Relaxed point defects in CuGeP14 (P-1)

Each is one defect in a periodic cell, named by the atoms that it adds and removes. Nearby atoms may have rearranged, and its site needn't be the most stable one. Unless it was free, the lattice is the bulk crystal's, which may come from another functional.

One P vacancy (Cu4Ge4P55, charge -2, atomic moments summing to 0.5 μB), loosely relaxed in r2SCAN:
63
Lattice="2.5283 -6.1053 -10.1305 -9.7894 -7.2122 0.6952 -9.8388 7.1791 0.1796" pbc="T T T"
P 0.554 -5.78 -8.584
P -2.711 -3.44 -8.398
Ge -12.599 -5.954 -8.29
Ge -2.097 -5.801 -8.196
P -12.66 -3.564 -8.088
P -5.983 -3.864 -7.961
P -9.202 -6.075 -7.935
P -5.938 -6.124 -7.925
P -9.287 -3.826 -7.911
P -16.072 -6.114 -7.566
P -9.288 -10.86 -7.547
P -15.9 -3.875 -7.523
P -4.102 -6.686 -6.926
P -10.935 -6.721 -6.804
P -4.224 -3.274 -6.801
P -1.179 -3.132 -6.837
P -14.166 -6.841 -6.703
P -11.016 -3.293 -6.657
P -7.846 0.701 -6.749
P -7.594 -3.35 -6.497
P -7.567 -6.531 -6.449
P -14.064 -3.42 -6.396
P -7.579 -10.521 -6.174
P -1.533 -5.018 -5.735
P -3.758 -5.035 -5.499
Cu -7.604 -1.261 -5.52
P -11.266 -5.093 -5.357
P -7.635 2.232 -5.27
Cu -7.524 -8.459 -5.22
P -13.624 -5.285 -5.231
P -7.556 -4.932 -5.024
P -9.588 -1.233 -4.326
P -3.539 -0.923 -4.088
P -9.498 -8.4 -4.029
P -5.848 -1.042 -3.951
Cu -9.601 2.323 -4.048
Cu -9.522 -4.884 -3.812
P -13.334 -0.945 -3.633
P -15.653 -1.081 -3.497
P -9.535 4.385 -3.092
P -9.489 -2.809 -2.861
P -3.1 -2.772 -2.899
P -9.505 0.356 -2.881
P -6.09 -2.855 -2.662
P -9.453 -6.823 -2.589
P -12.894 -2.831 -2.516
P -6.134 0.567 -2.466
P -3.078 0.619 -2.546
P -15.938 -2.919 -2.259
P -12.848 0.583 -2.084
P -15.952 0.514 -2.008
P -1.271 -2.292 -1.788
P -1.191 -0.039 -1.754
P -7.851 4.828 -1.666
P -11.077 -2.374 -1.364
P -7.826 -2.333 -1.429
P -7.893 -0.073 -1.42
P -10.972 -0.128 -1.299
P -4.481 -2.593 -1.204
P -17.692 -0.13 -0.916
P -14.294 -2.74 -0.818
Ge -4.549 -0.172 -0.827
Ge -14.361 -0.36 -0.507

One interstitial Cu atom (Cu5Ge4P56, charge +1), loosely relaxed in r2SCAN:
65
Lattice="2.5283 -6.1053 -10.1305 -9.7894 -7.2122 0.6952 -9.8388 7.1791 0.1796" pbc="T T T"
Ge -2.757 -5.741 -8.841
P -2.918 -3.377 -8.461
P 0.53 -5.898 -8.358
Ge -12.59 -5.918 -8.209
P -6.215 -6.09 -8.067
P -6.121 -3.842 -7.982
P -12.689 -3.534 -8.034
P -9.372 -3.945 -7.886
P -9.304 -6.211 -7.785
P -16.004 -6.031 -7.552
P -9.324 -10.857 -7.536
P -15.91 -3.78 -7.471
P -4.294 -6.79 -7.361
P -1.197 -6.613 -7.297
P -1.323 -3.222 -6.966
P -4.339 -3.402 -6.779
P -14.17 -6.778 -6.693
P -7.724 0.712 -6.713
P -11.05 -6.676 -6.574
P -11.035 -3.261 -6.622
P -7.699 -3.389 -6.493
P -7.604 -6.568 -6.394
P -14.08 -3.349 -6.335
P -7.616 -10.507 -6.115
P -1.555 -5.087 -5.757
P -3.872 -5.322 -5.722
Cu -7.629 -1.286 -5.556
P -13.667 -5.202 -5.16
P -11.331 -4.987 -5.219
P -7.644 2.251 -5.223
Cu -7.485 -8.465 -5.142
Cu -11.397 -8.448 -5.081
P -7.571 -4.946 -4.995
P -9.558 -1.249 -4.28
P -5.774 -1.137 -4.076
P -3.347 -1.044 -4.106
Cu -9.622 2.277 -4.033
P -9.426 -8.441 -3.921
Cu -9.509 -4.912 -3.733
P -13.29 -0.898 -3.516
P -15.592 -1.103 -3.425
P -9.494 4.314 -2.998
P -2.995 -2.87 -2.871
P -9.448 -2.833 -2.815
P -9.504 0.331 -2.826
P -6.06 -2.926 -2.747
P -6.107 0.523 -2.643
P -2.949 0.568 -2.596
P -9.416 -6.84 -2.483
P -12.835 -2.826 -2.475
P -15.879 -2.967 -2.225
P -15.908 0.469 -1.925
P -12.816 0.563 -1.879
P -1.136 -0.108 -1.65
P -7.792 4.756 -1.621
P -7.801 -0.099 -1.456
P -11.054 4.81 -1.505
P -7.74 -2.358 -1.447
P -4.474 -2.674 -1.257
P -11.017 -2.417 -1.302
P -10.909 -0.174 -1.179
Ge -4.565 -0.284 -1.072
P -17.653 -0.182 -0.855
P -14.237 -2.819 -0.774
Ge -14.36 -0.456 -0.401

One interstitial Cu atom (Cu5Ge4P56, charge +3), relaxed in r2SCAN:
65
Lattice="2.5283 -6.1053 -10.1305 -9.7894 -7.2122 0.6952 -9.8388 7.1791 0.1796" pbc="T T T"
Cu -7.285 -13.295 -9.429
Ge -2.641 -5.791 -8.746
P -2.722 -3.415 -8.526
Ge -12.404 -5.655 -8.351
P 0.821 -5.906 -8.311
P -9.082 -5.973 -7.95
P -12.529 -3.301 -7.994
P -5.989 -6.009 -7.94
P -5.909 -3.76 -7.905
P -9.17 -3.702 -7.89
P -9.11 -10.866 -7.629
P -15.814 -5.873 -7.422
P -15.703 -3.641 -7.402
P -4.114 -6.733 -7.162
P -10.817 0.506 -7.16
P -1.079 -3.199 -7.088
P -13.91 -6.732 -6.894
P -10.842 -6.637 -6.899
P -4.074 -3.29 -6.79
P -10.86 -3.189 -6.578
P -7.523 0.756 -6.581
P -7.549 -6.476 -6.425
P -7.518 -3.276 -6.447
P -13.873 -3.293 -6.245
P -7.503 -10.433 -6.141
P -1.308 -5.051 -5.863
P -3.595 -5.165 -5.66
Cu -7.581 -1.224 -5.466
P -11.168 -5.061 -5.4
Cu -7.583 -8.389 -5.203
P -13.453 -5.251 -5.246
P -7.518 2.358 -5.182
P -7.543 -4.891 -4.986
P -9.571 -1.207 -4.27
P -9.595 -8.453 -4.067
Cu -9.534 2.294 -4.053
P -3.663 -0.854 -4.017
P -5.948 -1.043 -3.857
Cu -9.535 -4.875 -3.791
P -13.521 -0.934 -3.597
P -15.808 -1.044 -3.394
P -9.611 4.336 -3.111
P -3.243 -2.807 -3.007
P -9.598 -2.822 -2.81
P -9.564 0.379 -2.832
P -9.588 -6.85 -2.667
P -6.253 -2.911 -2.672
P -13.042 -2.806 -2.464
P -6.272 0.537 -2.363
P -3.206 0.63 -2.371
P -16.038 -2.893 -2.165
P -6.298 -6.598 -2.099
P -13 0.638 -2.1
P -1.412 -2.456 -1.851
P -1.304 -0.224 -1.835
P -8.006 4.772 -1.621
P -7.947 -2.396 -1.365
P -11.206 -2.333 -1.351
P -4.585 -2.795 -1.256
P -11.125 -0.084 -1.318
P -8.031 -0.124 -1.308
Ge -4.71 -0.438 -0.907
P -17.932 -0.186 -0.939
P -14.394 -2.672 -0.728
Ge -14.474 -0.296 -0.513

One interstitial Cu atom (Cu5Ge4P56, charge -1), relaxed in r2SCAN:
65
Lattice="2.5283 -6.1053 -10.1305 -9.7894 -7.2122 0.6952 -9.8388 7.1791 0.1796" pbc="T T T"
Ge -2.748 -5.754 -8.851
P -2.898 -3.379 -8.49
P 0.543 -5.881 -8.336
Ge -12.866 -6.367 -8.247
P -12.773 -3.885 -8.179
P -6.224 -6.104 -8.074
P -6.129 -3.859 -8.052
P -9.382 -4.046 -7.998
P -9.348 -6.296 -7.791
P -9.319 -10.844 -7.542
P -15.917 -3.869 -7.527
P -15.93 -6.123 -7.426
P -4.298 -6.768 -7.339
P -1.193 -6.59 -7.282
P -1.317 -3.21 -6.972
P -11.111 -3.353 -6.846
P -4.358 -3.372 -6.838
P -7.729 0.732 -6.673
P -11.137 -6.713 -6.606
P -7.733 -3.398 -6.586
P -14.071 -3.31 -6.509
P -7.618 -6.565 -6.394
P -14.204 -6.7 -6.279
P -7.576 -10.489 -6.159
P -3.886 -5.265 -5.736
P -1.545 -5.055 -5.741
Cu -7.59 -1.309 -5.601
P -11.339 -4.951 -5.304
Cu -7.4 -8.457 -5.156
P -7.617 2.312 -5.228
Cu -11.307 -8.449 -5.085
P -13.65 -4.957 -5.018
P -7.547 -4.899 -5.045
P -9.484 -1.263 -4.326
P -5.704 -1.145 -4.115
P -3.249 -1.047 -4.122
Cu -9.551 2.343 -4.018
P -9.353 -8.431 -3.93
Cu -9.53 -4.868 -3.821
P -13.227 -1.106 -3.767
P -15.513 -1.104 -3.445
P -2.886 -2.848 -2.871
P -9.382 0.348 -2.913
P -9.366 4.381 -2.95
P -5.975 -2.923 -2.776
P -9.415 -2.814 -2.832
P -6.022 0.516 -2.673
P -9.341 -6.769 -2.556
P -2.87 0.603 -2.642
P -12.768 -2.818 -2.352
P -12.69 0.585 -2.438
P -15.734 -2.832 -2.052
P -15.759 0.599 -2.054
P -1.04 -0.038 -1.697
P -7.671 -2.363 -1.49
P -7.724 -0.107 -1.503
P -10.96 4.883 -1.496
P -10.909 -0.008 -1.393
P -4.391 -2.659 -1.277
P -10.935 -2.264 -1.307
Ge -4.476 -0.265 -1.092
P -17.479 -2.262 -0.859
P -17.511 0.014 -0.944
P -14.093 -2.371 -0.668
Ge -14.016 0.107 -0.491

One interstitial Cu atom (Cu5Ge4P56, charge +2, atomic moments summing to 0.6 μB), relaxed in r2SCAN:
65
Lattice="2.5283 -6.1053 -10.1305 -9.7894 -7.2122 0.6952 -9.8388 7.1791 0.1796" pbc="T T T"
Cu 2.507 -6.087 -10.124
Ge -2.671 -5.779 -8.753
P -2.759 -3.405 -8.496
P 0.744 -5.926 -8.307
Ge -12.448 -5.696 -8.335
P -6.062 -6.001 -7.99
P -12.574 -3.337 -7.993
P -9.149 -5.99 -7.932
P -5.959 -3.754 -7.914
P -9.222 -3.725 -7.879
P -9.168 -10.887 -7.594
P -15.87 -5.889 -7.416
P -15.756 -3.662 -7.397
P -1.048 -6.666 -7.308
P -4.184 -6.732 -7.219
P -1.128 -3.209 -7.044
P -13.966 -6.743 -6.873
P -10.894 -6.638 -6.849
P -4.133 -3.31 -6.774
P -10.911 -3.196 -6.574
P -7.579 0.748 -6.584
P -7.574 -6.469 -6.438
P -7.56 -3.284 -6.444
P -13.922 -3.305 -6.247
P -7.54 -10.448 -6.123
P -1.377 -5.063 -5.821
P -3.68 -5.203 -5.667
Cu -7.587 -1.231 -5.461
P -11.211 -5.054 -5.361
Cu -7.558 -8.386 -5.213
P -13.508 -5.254 -5.23
P -7.534 2.342 -5.174
P -7.543 -4.892 -4.988
P -9.575 -1.205 -4.268
P -9.572 -8.436 -4.081
Cu -9.551 2.294 -4.051
P -3.609 -0.844 -4.026
P -5.906 -1.044 -3.891
Cu -9.528 -4.868 -3.791
P -13.434 -0.894 -3.589
P -15.737 -1.033 -3.436
P -9.572 4.353 -3.133
P -3.195 -2.793 -3.009
P -9.556 -2.813 -2.812
P -9.541 0.377 -2.822
P -9.533 -6.845 -2.667
P -6.206 -2.902 -2.681
P -12.982 -2.787 -2.481
P -6.221 0.544 -2.406
P -3.151 0.646 -2.385
P -15.988 -2.885 -2.21
P -6.228 -6.61 -2.128
P -12.931 0.636 -2.037
P -1.36 -2.434 -1.861
P -1.248 -0.207 -1.841
P -7.947 4.793 -1.658
P -7.895 -2.369 -1.377
P -4.542 -2.761 -1.262
P -11.156 -2.342 -1.342
P -11.052 -0.095 -1.269
P -7.968 -0.104 -1.326
Ge -4.669 -0.402 -0.921
P -17.856 -0.167 -0.943
P -14.356 -2.69 -0.759
Ge -14.443 -0.316 -0.503

One interstitial Ge atom (Cu4Ge5P56, charge +2), loosely relaxed in r2SCAN:
65
Lattice="2.5283 -6.1053 -10.1305 -9.7894 -7.2122 0.6952 -9.8388 7.1791 0.1796" pbc="T T T"
Ge -2.698 -5.846 -8.716
P -2.819 -3.467 -8.524
P 0.646 -6.083 -8.356
Ge -12.535 -5.817 -8.329
P -6.095 -6.001 -8.009
P -12.608 -3.441 -8.049
P -9.126 -6.002 -7.945
P -5.996 -3.751 -7.915
P -9.226 -3.745 -7.88
P -9.16 -11.037 -7.723
P -15.9 -6.077 -7.554
P -15.796 -3.826 -7.511
P -4.237 -6.756 -7.213
P -1.104 -3.346 -7.169
P -10.932 0.503 -7.04
P -10.875 -6.529 -6.812
P -4.163 -3.349 -6.769
P -14.012 -6.756 -6.746
P -7.596 0.674 -6.681
P -10.954 -3.188 -6.625
P -7.56 -6.475 -6.433
P -7.576 -3.306 -6.417
P -13.998 -3.332 -6.35
P -7.549 -10.538 -6.221
P -1.419 -5.071 -5.758
P -3.735 -5.234 -5.65
Cu -7.58 -1.248 -5.451
Ge -11.568 -8.454 -5.303
Cu -7.496 -8.451 -5.291
P -11.236 -4.964 -5.303
P -7.576 2.278 -5.261
P -13.554 -5.195 -5.202
P -7.533 -4.908 -4.971
P -9.55 -1.225 -4.247
P -9.426 -8.421 -4.029
Cu -9.541 2.291 -4.049
P -5.905 -1.048 -3.869
P -3.609 -0.795 -3.881
Cu -9.509 -4.861 -3.773
P -13.344 -0.898 -3.6
P -15.645 -1.089 -3.52
P -9.573 4.335 -3.079
P -3.137 -2.749 -2.912
P -9.507 -2.811 -2.781
P -9.524 0.363 -2.805
P -9.534 -6.796 -2.577
P -6.174 -2.898 -2.626
P -12.913 -2.803 -2.512
P -6.206 0.554 -2.397
P -15.955 -2.931 -2.293
P -3.083 0.688 -2.297
P -6.153 -6.662 -2.239
P -12.891 0.61 -2.003
P -1.303 -2.347 -1.77
P -1.173 -0.1 -1.655
P -7.884 4.814 -1.72
P -11.119 -2.371 -1.321
P -7.864 -2.355 -1.327
P -7.942 -0.093 -1.304
P -4.519 -2.728 -1.196
P -11.01 -0.122 -1.24
P -17.745 -0.121 -0.991
Ge -4.645 -0.364 -0.895
P -14.333 -2.755 -0.825
Ge -14.439 -0.387 -0.532

One interstitial Ge atom (Cu4Ge5P56, charge +4), relaxed in r2SCAN:
65
Lattice="2.5283 -6.1053 -10.1305 -9.7894 -7.2122 0.6952 -9.8388 7.1791 0.1796" pbc="T T T"
Ge -2.717 -5.776 -8.775
P -2.886 -3.391 -8.51
P 0.614 -5.971 -8.368
Ge -12.594 -5.836 -8.306
P -6.127 -5.988 -8.073
P -6.042 -3.741 -7.965
P -12.643 -3.463 -8.022
P -9.182 -6.097 -7.899
P -9.284 -3.834 -7.898
P -9.199 -10.927 -7.681
P -15.935 -6.029 -7.57
P -15.836 -3.772 -7.512
P -4.258 -6.753 -7.298
P -1.125 -6.603 -7.247
P -1.206 -3.335 -7.123
P -4.24 -3.348 -6.765
P -14.078 -6.726 -6.715
P -10.96 -6.489 -6.705
P -7.634 0.713 -6.712
P -10.975 -3.211 -6.607
P -7.623 -3.333 -6.471
P -7.549 -6.501 -6.446
P -14.044 -3.291 -6.335
P -7.564 -10.509 -6.188
P -3.812 -5.261 -5.683
P -1.491 -5.069 -5.724
Cu -7.586 -1.253 -5.522
Cu -7.468 -8.437 -5.252
P -7.599 2.285 -5.253
Ge -11.413 -8.435 -5.196
P -13.624 -5.154 -5.171
P -11.298 -4.923 -5.212
P -7.522 -4.924 -5
P -9.472 -1.229 -4.226
Cu -9.57 2.286 -4.05
P -5.844 -1.081 -3.964
P -9.344 -8.421 -3.948
P -3.551 -0.979 -3.91
Cu -9.488 -4.871 -3.767
P -13.311 -0.899 -3.573
P -15.619 -1.085 -3.482
P -9.547 4.3 -3.028
P -3.067 -2.887 -2.866
P -9.488 -2.837 -2.77
P -9.537 0.379 -2.796
P -6.116 -2.935 -2.705
P -9.498 -6.771 -2.525
P -12.879 -2.816 -2.497
P -6.152 0.58 -2.526
P -3.033 0.645 -2.494
P -15.92 -2.943 -2.277
P -15.961 0.517 -2.014
P -12.861 0.6 -1.96
P -1.263 -2.359 -1.722
P -1.182 -0.101 -1.673
P -7.845 4.794 -1.696
P -7.791 -2.382 -1.402
P -7.865 -0.083 -1.417
P -11.083 -2.39 -1.299
P -4.517 -2.698 -1.217
P -10.978 -0.141 -1.201
Ge -4.62 -0.311 -0.984
P -17.713 -0.13 -0.95
P -14.296 -2.774 -0.807
Ge -14.407 -0.408 -0.491

One interstitial Ge atom (Cu4Ge5P56, charge -2), loosely relaxed in r2SCAN:
65
Lattice="2.5283 -6.1053 -10.1305 -9.7894 -7.2122 0.6952 -9.8388 7.1791 0.1796" pbc="T T T"
Ge -2.69 -5.794 -8.626
P -2.774 -3.407 -8.519
Ge -12.803 -6.331 -8.292
P -12.702 -3.853 -8.13
P -9.195 1.035 -8.095
P -6.125 -6.051 -7.999
P -9.167 -6.038 -8.017
P -9.243 -3.829 -7.991
P -6.059 -3.829 -8.009
P -9.046 -11.195 -7.854
P -15.821 -3.957 -7.513
P -15.865 -6.18 -7.382
P -1.049 -3.208 -7.164
P -4.241 -6.686 -7.109
P -10.919 -6.721 -6.853
P -4.219 -3.236 -6.853
P -10.974 0.577 -6.907
P -11.048 -3.336 -6.785
P -7.625 0.655 -6.592
P -7.626 -6.505 -6.454
P -7.621 -3.33 -6.518
P -13.983 -3.373 -6.435
P -7.567 -10.559 -6.278
P -14.066 -6.784 -6.3
Ge -1.966 -1.261 -5.858
P -1.462 -4.872 -5.73
P -3.769 -5.057 -5.642
Cu -7.523 -1.305 -5.453
P -11.235 -5.055 -5.39
Cu -7.546 -8.481 -5.269
P -7.603 2.331 -5.246
P -13.492 -5.062 -5.029
P -7.542 -4.893 -5.028
P -9.502 -1.279 -4.306
P -9.495 -8.43 -4.007
Cu -9.546 2.347 -4.02
P -13.372 -1.134 -3.864
Cu -9.55 -4.86 -3.841
P -5.878 -1.134 -3.836
P -3.579 -0.895 -3.8
P -15.665 -1.122 -3.532
P -9.517 4.379 -3.006
P -9.464 0.351 -2.915
P -9.527 -2.821 -2.802
P -3.103 -2.794 -2.777
P -9.523 -6.764 -2.602
P -12.828 0.59 -2.589
P -6.15 -2.938 -2.544
P -12.921 -2.808 -2.409
P -6.171 0.497 -2.381
P -6.063 -6.577 -2.34
P -3.062 0.656 -2.27
P -15.873 -2.822 -2.1
P -1.248 -2.313 -1.685
P -1.127 -0.067 -1.63
P -11.079 0.022 -1.487
P -11.106 -2.233 -1.355
P -7.888 -2.365 -1.323
P -7.951 -0.107 -1.338
P -7.81 -7.149 -1.214
P -4.525 -2.711 -1.071
P -17.627 -2.237 -0.929
Ge -4.629 -0.348 -0.812
P -14.237 -2.318 -0.729
Ge -14.138 0.161 -0.606

One interstitial Ge atom (Cu4Ge5P56, charge -4), loosely relaxed in r2SCAN:
65
Lattice="2.5283 -6.1053 -10.1305 -9.7894 -7.2122 0.6952 -9.8388 7.1791 0.1796" pbc="T T T"
Ge -12.461 -8.701 -8.737
Ge -3.02 -6.421 -8.647
P -2.901 -3.938 -8.617
P 0.466 -3.947 -8.392
P 0.492 -6.193 -8.233
Ge -12.803 -6.048 -8.23
P -12.702 -3.603 -8.071
P -6.122 -3.911 -8.004
P -9.364 -3.806 -7.864
P -6.138 -6.16 -7.824
P -9.356 -6.054 -7.797
P -15.91 -3.931 -7.543
P -15.908 -6.18 -7.36
P -1.288 -3.342 -7.224
P -4.28 -3.294 -7.011
P -11.083 0.417 -6.897
P -4.38 -6.683 -6.685
P -11.108 -6.627 -6.67
P -11.079 -3.192 -6.639
P -7.694 0.669 -6.571
P -7.644 -3.323 -6.486
P -14.134 -3.248 -6.455
P -7.669 -10.564 -6.275
P -14.108 -6.643 -6.272
P -7.719 -6.478 -6.344
P -1.508 -5.012 -5.743
P -3.824 -4.891 -5.485
Cu -7.499 -1.302 -5.433
Cu -7.569 -8.493 -5.284
P -11.31 -4.9 -5.251
P -7.6 2.339 -5.232
P -13.621 -4.899 -4.988
P -7.553 -4.839 -4.96
P -9.481 -1.29 -4.254
P -3.446 -1.233 -4.208
P -9.533 -8.475 -4.066
Cu -9.589 2.346 -4.059
P -5.747 -1.17 -3.907
P -13.21 -1.293 -3.8
Cu -9.521 -4.827 -3.747
P -15.598 -1.187 -3.604
P -9.455 4.397 -3.06
P -2.913 0.538 -2.972
P -9.389 0.385 -2.917
P -9.364 -6.844 -2.678
P -9.387 -2.778 -2.696
P -2.991 -2.838 -2.688
P -12.739 0.496 -2.588
P -5.986 0.589 -2.575
P -6 -6.639 -2.386
P -5.962 -2.809 -2.41
P -15.877 -2.893 -2.265
P -12.75 -2.907 -2.296
P -1.133 0.025 -1.874
P -1.138 -2.224 -1.719
P -7.738 4.89 -1.648
P -10.972 0.044 -1.437
P -7.744 0.056 -1.438
P -7.721 -2.193 -1.267
P -10.973 -2.21 -1.24
P -4.323 -2.276 -1.044
P -17.551 -0.058 -1.045
Ge -4.232 0.211 -1.001
P -14.312 -2.316 -0.771
Ge -14.109 0.146 -0.619

One interstitial Ge atom (Cu4Ge5P56, charge +1, atomic moments summing to 0.4 μB), loosely relaxed in r2SCAN:
65
Lattice="2.5283 -6.1053 -10.1305 -9.7894 -7.2122 0.6952 -9.8388 7.1791 0.1796" pbc="T T T"
Ge -2.678 -5.819 -8.682
P -2.782 -3.44 -8.513
P 0.665 -6.103 -8.35
Ge -12.492 -5.832 -8.314
P -6.079 -5.999 -8.003
P -9.096 -5.909 -8.006
P -12.581 -3.452 -8.032
P -5.989 -3.759 -7.931
P -9.194 -3.693 -7.878
P -9.126 -11.086 -7.765
P -15.891 -6.064 -7.562
P -15.778 -3.83 -7.502
P -4.216 -6.724 -7.174
P -1.062 -3.286 -7.16
P -10.921 0.512 -7.014
P -10.815 -6.629 -6.879
P -13.998 -6.777 -6.757
P -4.151 -3.304 -6.779
P -7.577 0.67 -6.682
P -10.94 -3.217 -6.597
P -7.579 -6.464 -6.465
P -7.547 -3.293 -6.419
P -13.969 -3.356 -6.331
P -7.552 -10.538 -6.241
Ge -1.939 -1.286 -5.892
P -1.4 -5.021 -5.771
P -3.705 -5.179 -5.64
P -11.2 -5.051 -5.36
Cu -7.566 -1.246 -5.445
Cu -7.557 -8.442 -5.29
P -7.568 2.285 -5.27
P -13.505 -5.233 -5.21
P -7.526 -4.91 -4.984
P -9.551 -1.225 -4.266
Cu -9.535 2.297 -4.051
P -9.497 -8.422 -4.028
P -5.913 -1.051 -3.857
P -3.616 -0.827 -3.851
Cu -9.512 -4.869 -3.789
P -13.371 -0.906 -3.619
P -15.679 -1.088 -3.532
P -9.584 4.339 -3.079
P -3.151 -2.767 -2.874
P -9.52 -2.814 -2.8
P -9.531 0.362 -2.826
P -9.549 -6.799 -2.577
P -6.18 -2.894 -2.605
P -12.936 -2.806 -2.524
P -6.212 0.549 -2.382
P -15.971 -2.926 -2.294
P -3.089 0.673 -2.281
P -6.169 -6.663 -2.243
P -12.912 0.602 -2.025
P -1.306 -2.354 -1.755
P -7.894 4.82 -1.714
P -1.177 -0.106 -1.642
P -11.135 -2.366 -1.344
P -7.887 -2.353 -1.33
P -11.026 -0.118 -1.267
P -7.962 -0.092 -1.307
P -4.54 -2.722 -1.157
P -17.758 -0.119 -0.99
Ge -4.658 -0.36 -0.866
P -14.348 -2.743 -0.832
Ge -14.452 -0.377 -0.531

One interstitial Ge atom (Cu4Ge5P56, charge -1, atomic moments summing to 0.4 μB), relaxed in r2SCAN:
65
Lattice="2.5283 -6.1053 -10.1305 -9.7894 -7.2122 0.6952 -9.8388 7.1791 0.1796" pbc="T T T"
Ge -2.707 -5.826 -8.651
P -2.8 -3.437 -8.55
Ge -12.837 -6.331 -8.313
P 0.635 -6.127 -8.285
P -12.713 -3.854 -8.152
P -9.194 -6.09 -7.977
P -6.125 -6.058 -7.991
P -9.265 -3.863 -7.988
P -6.052 -3.822 -7.998
P -9.125 -11.137 -7.793
P -15.826 -3.962 -7.521
P -15.857 -6.201 -7.369
P -1.076 -3.252 -7.196
P -4.25 -6.707 -7.118
P -4.224 -3.265 -6.857
P -10.968 0.564 -6.934
P -10.971 -6.676 -6.835
P -11.056 -3.332 -6.805
P -7.635 0.664 -6.59
P -14.007 -3.355 -6.466
P -7.634 -3.339 -6.513
P -7.618 -6.51 -6.433
P -7.562 -10.559 -6.263
P -14.073 -6.758 -6.285
Ge -1.858 -1.266 -5.88
P -1.447 -4.918 -5.734
P -3.769 -5.082 -5.648
Cu -7.54 -1.304 -5.462
P -11.257 -5.012 -5.369
Cu -7.509 -8.483 -5.27
P -7.601 2.328 -5.236
P -13.53 -5.026 -5.023
P -7.544 -4.892 -5.017
P -9.507 -1.273 -4.294
P -9.444 -8.429 -3.998
Cu -9.543 2.345 -4.014
Cu -9.553 -4.853 -3.836
P -13.355 -1.134 -3.842
P -5.878 -1.107 -3.848
P -3.581 -0.835 -3.821
P -15.645 -1.126 -3.519
P -9.503 4.376 -2.998
P -9.461 0.352 -2.895
P -9.522 -2.817 -2.792
P -3.094 -2.763 -2.832
P -9.51 -6.756 -2.6
P -6.146 -2.931 -2.579
P -12.815 0.592 -2.565
P -12.909 -2.811 -2.39
P -6.173 0.507 -2.378
P -6.055 -6.575 -2.337
P -3.061 0.679 -2.264
P -15.865 -2.827 -2.091
P -1.253 -2.306 -1.706
P -1.124 -0.064 -1.641
P -11.068 0.019 -1.461
P -7.869 -2.371 -1.331
P -11.095 -2.237 -1.334
P -7.943 -0.112 -1.328
P -7.804 -7.145 -1.21
P -4.505 -2.726 -1.124
P -17.621 -2.237 -0.923
Ge -4.622 -0.363 -0.832
P -14.231 -2.327 -0.716
Ge -14.135 0.153 -0.603

One interstitial P atom (Cu4Ge4P57, charge +1), loosely relaxed in r2SCAN:
65
Lattice="2.5283 -6.1053 -10.1305 -9.7894 -7.2122 0.6952 -9.8388 7.1791 0.1796" pbc="T T T"
Ge -2.671 -5.75 -8.682
Ge -12.509 -5.636 -8.453
P 0.649 -6 -8.342
P -2.769 -3.357 -8.342
P -6.087 -5.957 -8.007
P -9.127 -5.849 -8.044
P -12.602 -3.286 -8.026
P -5.962 -3.716 -7.862
P -9.215 -3.618 -7.867
P -9.187 -10.972 -7.62
P -15.916 -6.016 -7.619
P -15.79 -3.775 -7.506
P -4.23 -6.717 -7.215
P -10.884 -6.587 -7.086
P -10.919 0.478 -7.057
P -13.984 -6.722 -6.951
P -1.102 -3.374 -6.913
P -7.575 0.7 -6.705
P -4.172 -3.32 -6.634
P -10.957 -3.2 -6.574
P -7.617 -6.439 -6.487
P -7.567 -3.266 -6.399
P -13.988 -3.339 -6.32
P -7.521 -10.523 -6.196
P -1.412 -5.196 -5.675
P -1.532 -1.691 -5.661
P -3.739 -5.266 -5.596
P -11.227 -5.112 -5.464
Cu -7.603 -1.214 -5.451
Cu -7.519 -8.426 -5.323
P -13.516 -5.283 -5.31
P -7.54 2.276 -5.246
P -7.548 -4.907 -4.991
P -9.595 -1.229 -4.278
P -9.397 -8.578 -4.02
P -3.678 -0.801 -3.972
Cu -9.496 2.246 -3.991
Cu -9.569 -4.907 -3.867
P -5.966 -1.01 -3.853
P -13.389 -0.957 -3.651
P -15.691 -1.121 -3.554
P -3.187 -2.748 -2.983
P -9.547 4.273 -2.982
P -9.57 -2.856 -2.851
P -9.536 0.306 -2.79
P -9.607 -6.841 -2.674
P -6.192 -2.889 -2.666
P -12.976 -2.827 -2.5
P -3.144 0.661 -2.367
P -6.205 -6.648 -2.335
P -6.275 0.536 -2.334
P -15.993 -2.92 -2.245
P -12.912 0.588 -2.099
P -1.369 -2.352 -1.805
P -1.229 -0.11 -1.729
P -7.884 4.862 -1.64
P -11.155 -2.399 -1.36
P -7.916 -2.445 -1.383
P -7.966 -7.248 -1.256
P -7.998 -0.19 -1.271
P -11.06 -0.148 -1.271
P -4.551 -2.723 -1.23
Ge -4.665 -0.355 -0.883
P -14.369 -2.685 -0.8
Ge -14.488 -0.3 -0.607
